Relaxed structures: LaPt2Ge

Films of LaPt2Ge were cut with (001) or (100) faces. Each has the bulk's composition, and bare surfaces. Indices refer to the conventional cell of the ordered crystal (Cmcm). The in-plane lattice was held at the bulk's, and all atoms relaxed.

LaPt2Ge (Cmcm), relaxed in r2SCAN:
{"group": "Cmcm", "cell": {"a": 4.173, "b": 18.793, "c": 4.228}, "sites": [["Ge", "4c", 0, 0.3234, 0.75], ["La", "4c", 0, 0.1009, 0.75], ["Pt", "4c", 0, 0.2487, 0.25], ["Pt", "4c", 0, 0.4544, 0.75]]}

LaPt2Ge (Cmcm), relaxed in PBEsol:
{"group": "Cmcm", "cell": {"a": 4.095, "b": 18.94, "c": 4.152}, "sites": [["Ge", "4c", 0, 0.3252, 0.75], ["La", "4c", 0, 0.1003, 0.75], ["Pt", "4c", 0, 0.2494, 0.25], ["Pt", "4c", 0, 0.4547, 0.75]]}

The (001) surface of LaPt2Ge (Cmcm), 12.5 Å film, relaxed in r2SCAN:
24
Lattice="9.6253 -0.0548 0 -0.8813 4.0788 0 0 0 23.3771" pbc="T T F"
Ge 5.506 1.19 6.125
Pt 7.897 1.706 6.525
La 1.969 0.426 6.561
Pt 3.996 2.998 6.702
Pt 0.281 2.195 8.199
La 6.776 3.599 8.333
Pt 4.415 0.954 8.653
Ge 2.624 2.702 8.748
Pt 8.396 1.814 10.542
Ge 5.988 1.294 10.566
Pt 4.146 3.03 10.705
La 1.73 0.374 10.754
La 7.014 3.65 12.623
Pt 4.598 0.993 12.672
Pt 0.348 2.21 12.835
Ge 2.756 2.73 12.812
Ge 6.12 1.322 14.629
Pt 4.329 3.07 14.725
La 1.968 0.425 15.044
Pt 8.463 1.829 15.178
Pt 4.748 1.026 16.675
La 6.775 3.598 16.816
Pt 0.847 2.318 16.852
Ge 3.238 2.834 17.252

The (001) surface of LaPt2Ge (Cmcm), 12.5 Å film, relaxed in PBEsol:
24
Lattice="9.689 -0.0011 0 -0.8648 4.0024 0 0 0 23.3771" pbc="T T F"
Ge 5.587 1.207 6.179
La 2.039 0.441 6.631
Pt 7.969 1.722 6.601
Pt 4.044 2.968 6.772
Pt 0.305 2.161 8.228
La 6.847 3.574 8.394
Pt 4.467 0.965 8.709
Ge 2.647 2.666 8.805
Pt 8.478 1.832 10.548
Ge 6.069 1.311 10.592
La 1.722 0.372 10.748
Pt 4.194 3.001 10.721
La 7.102 3.629 12.629
Pt 4.631 1.001 12.656
Pt 0.346 2.169 12.829
Ge 2.756 2.69 12.786
Ge 6.178 1.335 14.572
Pt 4.358 3.036 14.668
La 1.977 0.427 14.983
Pt 8.519 1.841 15.149
Pt 4.78 1.033 16.605
La 6.785 3.561 16.746
Pt 0.855 2.279 16.776
Ge 3.237 2.794 17.198

The (100) surface of LaPt2Ge (Cmcm), 10.2 Å film, relaxed in r2SCAN:
40
Lattice="18.7931 0 0 0 4.2274 0 0 0 21.1875" pbc="T T F"
Ge 3.4 1.057 6.208
Ge 15.394 3.171 6.208
Pt 0.934 1.057 6.537
Pt 17.859 3.171 6.537
La 7.155 1.057 6.607
La 11.639 3.171 6.607
Pt 14.252 1.057 6.661
Pt 4.542 3.171 6.661
Pt 10.285 1.057 8.236
Pt 8.509 3.171 8.236
La 16.973 1.057 8.371
La 1.82 3.171 8.371
Pt 4.676 1.057 8.579
Ge 12.732 1.057 8.616
Ge 6.061 3.171 8.616
Pt 14.117 3.171 8.579
Pt 0.801 1.057 10.594
Ge 3.207 1.057 10.594
La 7.571 1.057 10.594
Pt 14.172 1.057 10.594
Pt 4.622 3.171 10.594
La 11.222 3.171 10.594
Ge 15.586 3.171 10.594
Pt 17.992 3.171 10.594
Pt 4.676 1.057 12.609
Ge 12.732 1.057 12.572
Ge 6.061 3.171 12.572
Pt 14.117 3.171 12.609
La 16.973 1.057 12.816
La 1.82 3.171 12.816
Pt 10.285 1.057 12.952
Pt 8.509 3.171 12.952
Pt 14.252 1.057 14.526
Pt 4.542 3.171 14.526
La 7.155 1.057 14.581
La 11.639 3.171 14.581
Pt 0.934 1.057 14.651
Pt 17.859 3.171 14.651
Ge 3.4 1.057 14.979
Ge 15.394 3.171 14.979

The (100) surface of LaPt2Ge (Cmcm), 10.2 Å film, relaxed in PBEsol:
40
Lattice="18.9405 0 0 0 4.1516 0 0 0 21.1875" pbc="T T F"
Ge 3.381 1.038 6.263
Ge 15.559 3.114 6.263
Pt 0.911 1.038 6.605
Pt 18.03 3.114 6.605
La 7.187 1.038 6.658
Pt 14.366 1.038 6.722
Pt 4.575 3.114 6.722
La 11.753 3.114 6.658
Pt 10.364 1.038 8.252
Pt 8.576 3.114 8.252
La 17.099 1.038 8.419
La 1.841 3.114 8.419
Pt 4.722 1.038 8.613
Pt 14.219 3.114 8.613
Ge 12.806 1.038 8.659
Ge 6.135 3.114 8.659
Pt 0.809 1.038 10.594
Ge 3.209 1.038 10.594
La 7.655 1.038 10.594
Pt 14.298 1.038 10.594
Pt 4.642 3.114 10.594
La 11.286 3.114 10.594
Ge 15.732 3.114 10.594
Pt 18.132 3.114 10.594
Ge 12.806 1.038 12.529
Ge 6.135 3.114 12.529
Pt 4.722 1.038 12.575
Pt 14.219 3.114 12.575
La 17.099 1.038 12.768
La 1.841 3.114 12.768
Pt 10.364 1.038 12.935
Pt 8.576 3.114 12.935
La 7.187 1.038 14.529
Pt 14.366 1.038 14.465
Pt 4.575 3.114 14.465
La 11.753 3.114 14.529
Pt 0.911 1.038 14.582
Pt 18.03 3.114 14.582
Ge 3.381 1.038 14.924
Ge 15.559 3.114 14.924
